Relaxed structures from a DFT study of one Pb atom on free-standing pristine monolayer GaSe

They can include metastable forms and reference structures, such as a clean host or a free molecule. Learned potentials proposed many of the starting structures, and made any amorphous part.

A slab (Ga32PbSe32), relaxed in r2SCAN+rVV10:
65
Lattice="15.0029 0 0 -7.5014 12.9929 0 0 0 19" pbc="T T F"
Se 7.851 10.682 6.312
Se 1.797 7.527 6.494
Se 5.794 7.473 6.464
Se 13.112 1.237 6.621
Se 1.899 1.081 6.73
Se 5.709 1.069 6.747
Se 7.603 4.249 6.695
Se 0.017 4.344 6.688
Se 3.794 4.319 6.683
Se 9.486 7.528 6.718
Se -1.805 7.606 6.729
Se -3.559 10.839 6.724
Se 11.283 4.314 6.787
Se 3.849 10.724 6.902
Se 0.207 10.893 7.043
Se 9.477 0.969 7.092
Ga 3.811 8.33 7.615
Ga 7.573 8.7 7.684
Ga -5.547 11.823 7.747
Ga -0.012 2.198 7.833
Ga 1.899 5.442 7.79
Ga 5.721 5.397 7.776
Ga 3.799 2.159 7.853
Ga -1.835 5.437 7.881
Ga 9.413 5.396 7.9
Ga 0.095 8.615 7.916
Ga -3.677 8.672 7.875
Ga 7.519 2.169 7.98
Ga 11.376 2.197 8.02
Ga -1.792 11.949 7.991
Pb 6.066 11.941 8.159
Ga 2.105 11.823 8.297
Ga 3.702 8.35 10.013
Ga 3.816 10.737 10.02
Ga 1.887 5.46 10.227
Ga 5.661 5.465 10.215
Ga 7.431 8.767 10.162
Ga -5.691 11.918 10.219
Ga -0.007 2.206 10.282
Ga 3.777 2.189 10.278
Ga -1.858 5.474 10.312
Ga 9.356 5.47 10.318
Ga -3.734 8.711 10.296
Ga 7.444 2.276 10.393
Ga 0.056 8.648 10.355
Ga -1.906 11.981 10.405
Ga 11.314 2.27 10.46
Ga 1.871 12.023 11.06
Se 5.611 7.631 11.341
Ga 5.371 12.059 11.263
Se 1.876 1.091 11.377
Se 0.042 4.378 11.415
Se 3.771 4.381 11.369
Se 9.316 7.684 11.364
Se 7.47 4.443 11.507
Se 11.255 4.473 11.521
Se -1.868 7.625 11.486
Se 1.93 7.564 11.481
Se 7.497 10.841 11.546
Se -3.821 10.872 11.453
Se 5.6 1.148 11.562
Se 9.333 1.35 11.64
Se -0.116 10.792 11.624
Se 13.199 1.371 11.778
Se 3.521 11.26 12.688

A slab (Ga32PbSe32), relaxed in r2SCAN+rVV10:
65
Lattice="15.0029 0 0 -7.5014 12.9929 0 0 0 19" pbc="T T F"
Se 11.246 4.553 6.936
Se 13.119 1.354 6.954
Se 9.51 7.549 6.961
Se -0.069 10.832 7.033
Se 1.838 1.063 7.147
Se 5.596 1.098 7.088
Se 9.362 1.135 7.117
Se 3.739 4.328 7.111
Se 0.037 4.393 7.114
Se 7.51 4.356 7.085
Se -1.819 7.642 7.094
Se 1.898 7.594 7.078
Se -3.784 10.86 7.131
Se 5.665 7.548 7.154
Se 3.715 10.785 7.167
Se 7.475 10.781 7.224
Ga 11.229 2.477 8.122
Ga -0.025 2.222 8.248
Ga 7.467 2.196 8.236
Ga -1.861 5.477 8.224
Ga 9.393 5.468 8.223
Ga 7.697 8.531 8.203
Ga -3.72 8.679 8.242
Ga 1.75 11.889 8.229
Ga 3.723 2.165 8.267
Ga 5.627 5.382 8.269
Ga 1.895 5.463 8.275
Ga 3.76 8.607 8.336
Ga 0.052 8.695 8.257
Ga -5.677 11.89 8.322
Ga -1.896 11.93 8.254
Pb 4.544 12.817 8.952
Ga 5.876 10.281 9.109
Ga 11.233 2.308 10.618
Ga 0.003 2.197 10.688
Ga 3.747 2.176 10.7
Ga 7.472 2.199 10.661
Ga -1.874 5.45 10.664
Ga 5.627 5.39 10.697
Ga 9.401 5.449 10.668
Ga 1.892 5.455 10.707
Ga 7.528 8.607 10.674
Ga -3.741 8.663 10.68
Ga 0.046 8.692 10.698
Ga -1.847 11.929 10.687
Ga 1.855 11.936 10.682
Ga 3.772 8.647 10.76
Ga -5.586 11.916 10.751
Ga 5.78 11.841 11.18
Se 9.392 1.145 11.762
Se 7.531 4.346 11.833
Se -0.001 4.367 11.827
Se -1.847 7.609 11.82
Se 1.865 1.106 11.869
Se 5.63 1.099 11.853
Se 13.109 1.223 11.921
Se 3.749 4.332 11.869
Se 11.262 4.41 11.868
Se 5.663 7.546 11.865
Se 1.858 7.58 11.919
Se 9.435 7.559 11.878
Se -3.696 10.827 11.855
Se 0.005 10.851 11.875
Se 3.683 10.814 11.969
Se 7.7 10.703 12.065

A slab (Ga32PbSe32), relaxed in r2SCAN+rVV10:
65
Lattice="15.0029 0 0 -7.5014 12.9929 0 0 0 19" pbc="T T F"
Se 5.662 1.12 6.339
Se 1.875 1.117 6.394
Se 9.406 1.115 6.403
Se -0.024 4.335 6.417
Se 3.744 4.375 6.35
Se 7.529 4.366 6.403
Se -1.898 7.581 6.417
Se 1.864 7.589 6.42
Se -3.736 10.834 6.39
Se 0.021 10.825 6.353
Se 13.125 1.02 6.55
Se 11.239 4.34 6.476
Se 5.648 7.634 6.542
Se 3.795 10.844 6.543
Se 7.509 10.849 6.509
Se 9.308 7.633 6.55
Ga 3.78 2.202 7.487
Ga 7.522 2.194 7.546
Ga -1.845 11.942 7.486
Ga 0.008 2.18 7.586
Ga 11.253 2.168 7.635
Ga -1.88 5.427 7.601
Ga 1.867 5.414 7.558
Ga 5.626 5.4 7.554
Ga 9.364 5.438 7.635
Ga -3.748 8.687 7.586
Ga -0.018 8.679 7.559
Ga 3.711 8.656 7.64
Ga 1.85 11.943 7.555
Ga -5.57 11.957 7.592
Ga 7.475 8.756 7.772
Ga 5.68 11.865 7.774
Ga 3.838 2.236 9.909
Ga -1.79 11.975 9.909
Ga -0.013 2.187 10.007
Ga 7.538 2.203 9.985
Ga 5.591 5.349 9.967
Ga -1.886 5.424 10.032
Ga 1.854 5.396 9.996
Ga -3.752 8.666 10.007
Ga -0.039 8.677 9.996
Ga -5.718 11.872 10.016
Ga 1.788 11.938 9.967
Ga 11.256 2.161 10.068
Ga 9.359 5.444 10.069
Ga 3.662 8.627 10.061
Ga 7.363 8.702 10.242
Ga 5.576 11.795 10.245
Se 5.654 1.116 11.114
Se 1.965 1.229 11.058
Se 3.738 4.319 11.147
Se -0.033 10.848 11.144
Se -3.592 10.854 11.067
Se 9.361 1.087 11.18
Se 13.163 1.07 11.231
Se -0.017 4.33 11.179
Se 7.482 4.34 11.18
Se 11.247 4.345 11.207
Se 5.491 7.422 11.182
Se 1.788 7.545 11.182
Se -1.898 7.589 11.178
Se 9.369 7.642 11.23
Se 3.532 10.813 11.183
Se 6.577 10.309 11.925
Pb -6.121 11.642 12.661

A slab (Ga32PbSe32), relaxed in r2SCAN+rVV10:
65
Lattice="15.0029 0 0 -7.5014 12.9929 0 0 0 19" pbc="T T F"
Se 1.869 1.317 6.936
Se -3.718 10.775 7.031
Se 5.621 1.133 7.135
Se 9.362 1.082 7.131
Se 13.098 1.064 7.132
Se 11.221 4.328 7.147
Se -0.041 4.38 7.145
Se 3.724 4.393 7.121
Se 5.537 7.55 7.132
Se -1.913 7.573 7.126
Se 7.375 10.743 7.081
Se -0.007 10.814 7.081
Se 7.46 4.35 7.166
Se 1.82 7.591 7.179
Se 9.299 7.563 7.239
Se 3.706 10.81 7.173
Ga -5.654 12.078 7.821
Ga -0.04 2.198 8.25
Ga -1.888 11.938 8.241
Ga 3.77 2.219 8.325
Ga 7.506 2.179 8.302
Ga 11.231 2.159 8.3
Ga -1.92 5.43 8.313
Ga 1.856 5.424 8.319
Ga 5.569 5.417 8.331
Ga 9.348 5.374 8.339
Ga -3.778 8.633 8.318
Ga 3.703 8.647 8.336
Ga -0.064 8.689 8.301
Ga 1.817 11.905 8.293
Ga 5.582 11.899 8.312
Ga 7.372 8.577 8.382
Ga -4.355 12.941 9.892
Pb -5.887 10.522 10.051
Ga 0.028 2.133 10.678
Ga 11.252 2.144 10.733
Ga 7.515 2.185 10.73
Ga -1.897 5.387 10.746
Ga -0.069 8.693 10.742
Ga -1.846 11.949 10.664
Ga 1.809 11.904 10.725
Ga 3.751 2.401 10.796
Ga 1.831 5.434 10.757
Ga 5.558 5.401 10.776
Ga 9.353 5.371 10.764
Ga -3.685 8.567 10.77
Ga 3.674 8.644 10.775
Ga 5.575 11.862 10.752
Ga 7.227 8.487 10.877
Se 1.914 1.085 11.776
Se 5.62 1.135 11.846
Se -3.71 10.822 11.832
Se 9.371 1.076 11.889
Se 13.149 1.062 11.854
Se -0.026 4.288 11.868
Se 7.462 4.329 11.915
Se 11.239 4.3 11.912
Se 9.323 7.543 11.883
Se 1.778 7.599 11.905
Se -0.038 10.841 11.923
Se 3.664 10.829 11.886
Se 3.696 4.463 12.037
Se -1.861 7.52 11.966
Se 7.255 10.685 12.047
Se 5.421 7.464 12.064

A slab (Ga32PbSe32), relaxed in r2SCAN+rVV10:
65
Lattice="15.0029 0 0 -7.5014 12.9929 0 0 0 19" pbc="T T F"
Se 5.419 7.467 6.936
Se 9.438 7.576 7.031
Se 9.37 1.095 7.13
Se 1.856 1.173 7.131
Se 3.684 4.322 7.121
Se 7.456 4.309 7.134
Se 11.261 4.343 7.08
Se -1.889 7.614 7.125
Se 1.812 7.59 7.144
Se -0.013 10.855 7.147
Se 3.752 10.861 7.131
Se 7.511 10.978 7.079
Se 5.589 1.109 7.166
Se 13.12 1.129 7.172
Se -0.038 4.372 7.179
Se -3.776 10.902 7.238
Ga 7.341 8.601 7.82
Ga 9.347 5.41 8.24
Ga 3.701 8.679 8.25
Ga -0.011 2.213 8.335
Ga 3.718 2.212 8.331
Ga 7.492 2.154 8.302
Ga 11.227 2.218 8.292
Ga 1.856 5.426 8.319
Ga 5.59 5.369 8.325
Ga -1.931 5.455 8.301
Ga -3.74 8.7 8.317
Ga -0.037 8.692 8.313
Ga 1.87 11.932 8.3
Ga -1.855 11.955 8.339
Ga 5.614 11.953 8.312
Ga -5.618 12.064 8.381
Ga 7.243 7.045 9.894
Pb 8.572 9.581 10.049
Ga 7.491 2.144 10.73
Ga 11.223 2.225 10.725
Ga 9.358 5.368 10.664
Ga -1.938 5.457 10.742
Ga 0.011 8.693 10.746
Ga 3.792 8.653 10.678
Ga 1.893 11.92 10.732
Ga -0.024 2.24 10.775
Ga 3.726 2.23 10.776
Ga 5.423 5.294 10.796
Ga 1.835 5.442 10.757
Ga -3.636 8.651 10.769
Ga -1.851 11.952 10.764
Ga 5.642 11.977 10.751
Ga -5.613 12.235 10.877
Se 7.453 4.309 11.846
Se 5.641 7.543 11.778
Se 9.401 7.547 11.831
Se 5.608 1.118 11.915
Se 9.379 1.091 11.889
Se 13.082 1.156 11.886
Se -0.066 4.405 11.905
Se 11.22 4.356 11.923
Se 1.899 7.623 11.869
Se 3.779 10.818 11.853
Se -3.747 10.891 11.881
Se 0.02 10.854 11.911
Se 3.608 4.312 12.037
Se -1.817 7.595 11.965
Se 7.501 11.111 12.046
Se 1.872 1.317 12.064

A slab (Ga32PbSe32), relaxed in r2SCAN+rVV10:
65
Lattice="15.0029 0 0 -7.5014 12.9929 0 0 0 19" pbc="T T F"
Se 9.581 7.454 6.938
Se 11.306 4.453 6.962
Se 1.859 7.509 7.034
Se 7.748 10.676 6.952
Se 1.853 1.052 7.147
Se 5.631 1.065 7.113
Se 0.025 4.278 7.132
Se 3.763 4.289 7.091
Se 7.54 4.317 7.087
Se 5.679 7.533 7.118
Se -1.779 7.589 7.096
Se -3.665 10.82 7.115
Se 0.037 10.832 7.08
Se 9.382 1.124 7.155
Se 13.088 1.076 7.223
Se 3.708 10.81 7.168
Ga 7.774 8.478 8.123
Ga 11.25 2.392 8.203
Ga -1.833 5.423 8.243
Ga 5.649 5.361 8.237
Ga 9.445 5.391 8.224
Ga -3.675 8.635 8.227
Ga 3.683 8.556 8.231
Ga -5.577 11.853 8.25
Ga -0.029 2.123 8.322
Ga 3.749 2.134 8.269
Ga 7.488 2.174 8.271
Ga 1.896 5.378 8.255
Ga 0.069 8.682 8.259
Ga -1.811 11.894 8.277
Ga 1.846 11.939 8.337
Pb 5.885 10.514 8.947
Ga 4.356 12.934 9.109
Ga 7.628 8.566 10.618
Ga 3.771 2.147 10.701
Ga 7.495 2.168 10.7
Ga 11.229 2.206 10.674
Ga -1.858 5.412 10.681
Ga 1.918 5.419 10.688
Ga 5.654 5.363 10.662
Ga 9.433 5.406 10.67
Ga -3.705 8.636 10.666
Ga 3.776 8.62 10.683
Ga 0.063 8.677 10.7
Ga -5.583 11.888 10.689
Ga -1.819 11.894 10.709
Ga 0.039 2.187 10.75
Ga 1.886 11.926 10.761
Ga 5.654 12.065 11.181
Se 7.542 4.339 11.834
Se -1.822 7.579 11.821
Se 5.702 7.552 11.763
Se -3.708 10.799 11.83
Se 1.903 1.053 11.87
Se 5.639 1.071 11.871
Se 9.38 1.121 11.867
Se 3.78 4.317 11.854
Se 0.04 4.369 11.855
Se 11.277 4.38 11.88
Se 9.463 7.539 11.868
Se 1.912 7.561 11.877
Se 7.627 10.731 11.921
Se 0.005 10.802 11.92
Se 3.716 10.763 11.969
Se 13.132 1.306 12.062

A slab (Ga32PbSe32), relaxed in r2SCAN+rVV10:
65
Lattice="15.0029 0 0 -7.5014 12.9929 0 0 0 19" pbc="T T F"
Se 1.865 7.536 6.344
Se 5.648 7.504 6.338
Se 3.771 4.263 6.4
Se 7.524 4.263 6.404
Se 9.42 7.538 6.358
Se -1.859 7.558 6.418
Se -3.733 10.82 6.419
Se 0.016 10.82 6.415
Se 3.753 10.784 6.391
Se 7.535 10.788 6.394
Se 13.146 1.039 6.507
Se 1.83 1.089 6.549
Se 5.648 1.063 6.475
Se 9.465 1.089 6.55
Se -0.003 4.257 6.538
Se 11.292 4.258 6.543
Ga 1.922 5.393 7.547
Ga 5.647 5.356 7.545
Ga 3.765 8.589 7.482
Ga 7.52 8.598 7.492
Ga 3.761 2.138 7.633
Ga 7.535 2.136 7.635
Ga -1.856 5.424 7.637
Ga 9.369 5.394 7.557
Ga -3.742 8.643 7.561
Ga 0.028 8.641 7.554
Ga 5.643 11.814 7.592
Ga -5.614 11.871 7.589
Ga -1.857 11.881 7.601
Ga 1.899 11.868 7.585
Ga -0.059 2.114 7.77
Ga 11.352 2.115 7.774
Ga 3.761 8.519 9.904
Ga 7.515 8.537 9.915
Ga 5.648 5.338 9.984
Ga 1.948 5.447 9.96
Ga 9.342 5.451 9.97
Ga -3.752 8.663 9.998
Ga 0.036 8.66 9.992
Ga -5.599 11.887 10.01
Ga -1.858 11.887 10.032
Ga 1.882 11.88 10.006
Ga 5.629 11.984 10.017
Ga 3.754 2.141 10.066
Ga 7.545 2.137 10.069
Ga -1.856 5.48 10.058
Ga -0.067 2.238 10.24
Ga 11.364 2.238 10.245
Se 5.641 7.512 11.114
Se 1.909 7.565 11.142
Se 9.372 7.575 11.146
Se 3.696 10.64 11.058
Se 7.583 10.664 11.069
Se 1.856 1.036 11.23
Se 9.443 1.028 11.23
Se 5.648 1.054 11.207
Se 3.768 4.319 11.177
Se 7.524 4.315 11.181
Se 0.103 4.498 11.177
Se 11.19 4.501 11.182
Se -1.857 7.644 11.18
Se -3.739 10.817 11.18
Se 0.022 10.813 11.177
Se 13.153 2.115 11.924
Pb 5.634 12.446 12.662

A slab (Ga32PbSe32), relaxed in r2SCAN+rVV10:
65
Lattice="15.0029 0 0 -7.5014 12.9929 0 0 0 19" pbc="T T F"
Se -0.003 4.551 6.937
Se 13.126 1.353 6.954
Se 1.733 7.546 6.964
Se -3.692 10.829 7.035
Se 1.879 1.132 7.117
Se 5.646 1.094 7.09
Se 9.405 1.059 7.148
Se 7.504 4.324 7.112
Se 3.733 4.351 7.087
Se 11.207 4.39 7.114
Se -1.941 7.638 7.097
Se 9.345 7.589 7.079
Se 0.024 10.856 7.132
Se 5.578 7.542 7.154
Se 3.766 10.777 7.224
Se 7.527 10.78 7.17
Ga 0.014 2.475 8.123
Ga 3.775 2.191 8.237
Ga 11.267 2.219 8.25
Ga -1.899 5.473 8.226
Ga 1.851 5.464 8.225
Ga 3.548 8.527 8.205
Ga -0.039 8.675 8.244
Ga -5.51 11.885 8.231
Ga 7.52 2.161 8.269
Ga 5.616 5.377 8.271
Ga 9.349 5.458 8.276
Ga 7.482 8.602 8.337
Ga -3.813 8.691 8.259
Ga -1.864 11.926 8.255
Ga 1.917 11.887 8.323
Pb 6.697 12.814 8.95
Ga 5.368 10.278 9.107
Ga 0.01 2.304 10.618
Ga 3.771 2.195 10.662
Ga 7.497 2.172 10.701
Ga 11.239 2.195 10.689
Ga -1.886 5.446 10.665
Ga 1.843 5.446 10.67
Ga 5.617 5.387 10.699
Ga 9.353 5.45 10.708
Ga 3.715 8.602 10.675
Ga -3.806 8.689 10.7
Ga -0.018 8.659 10.682
Ga -5.614 11.934 10.683
Ga -1.912 11.925 10.688
Ga 7.472 8.642 10.759
Ga 1.826 11.913 10.751
Ga 5.466 11.836 11.18
Se 1.851 1.142 11.764
Se 3.713 4.342 11.833
Se 11.245 4.363 11.83
Se -1.912 7.605 11.821
Se 5.613 1.096 11.854
Se 9.378 1.102 11.87
Se 13.137 1.219 11.919
Se 7.495 4.329 11.87
Se -0.019 4.407 11.869
Se 5.581 7.543 11.867
Se 1.809 7.556 11.88
Se 9.386 7.576 11.92
Se -3.764 10.848 11.876
Se -0.063 10.823 11.857
Se 7.563 10.809 11.967
Se 3.544 10.7 12.063

A slab (Ga32PbSe32), relaxed in r2SCAN+rVV10:
65
Lattice="15.0029 0 0 -7.5014 12.9929 0 0 0 19" pbc="T T F"
Pb 5.624 12.023 6.299
Se 13.122 1.462 7.568
Se 1.866 1.113 7.809
Se 5.621 1.11 7.803
Se 9.376 1.113 7.809
Se 3.73 4.343 7.792
Se 7.513 4.344 7.793
Se 0.01 4.374 7.84
Se 11.23 4.376 7.841
Se 5.62 7.525 7.761
Se -1.883 7.621 7.8
Se 1.825 7.568 7.756
Se 9.408 7.573 7.762
Se 3.594 10.766 7.773
Se 7.655 10.765 7.763
Se -3.75 10.866 7.825
Se -0.009 10.866 7.823
Ga -0.01 2.191 8.968
Ga 3.752 2.199 8.966
Ga 7.491 2.199 8.966
Ga 11.252 2.192 8.969
Ga 5.621 5.377 8.95
Ga -1.881 5.462 8.97
Ga 1.871 5.453 8.973
Ga 9.37 5.457 8.974
Ga 3.749 8.556 8.965
Ga 7.48 8.564 8.977
Ga -3.766 8.68 8.965
Ga 0 8.68 8.963
Ga -1.88 11.943 8.978
Ga -5.59 11.978 9.007
Ga 1.828 11.978 9.007
Ga 5.624 10.591 9.58
Ga -0.033 2.221 11.415
Ga 3.743 2.205 11.398
Ga 7.501 2.205 11.398
Ga 11.277 2.22 11.415
Ga 5.622 5.436 11.383
Ga -1.879 5.475 11.398
Ga 1.886 5.484 11.398
Ga 9.358 5.483 11.4
Ga -3.765 8.692 11.4
Ga 0.007 8.693 11.399
Ga 3.773 8.746 11.39
Ga 7.481 8.74 11.402
Ga -5.654 11.936 11.44
Ga 1.894 11.936 11.44
Ga -1.879 11.952 11.403
Ga 5.623 12.168 11.409
Se 1.862 1.134 12.547
Se 9.382 1.134 12.548
Se 0.008 4.395 12.538
Se 11.237 4.394 12.538
Se 5.622 7.608 12.52
Se 5.622 1.127 12.555
Se 3.748 4.369 12.552
Se 7.495 4.368 12.552
Se -1.878 7.631 12.558
Se 1.876 7.629 12.56
Se 9.376 7.624 12.57
Se -3.749 10.866 12.552
Se -0.01 10.865 12.552
Se 3.747 10.874 12.588
Se 7.498 10.873 12.591
Se 13.124 1.268 12.701
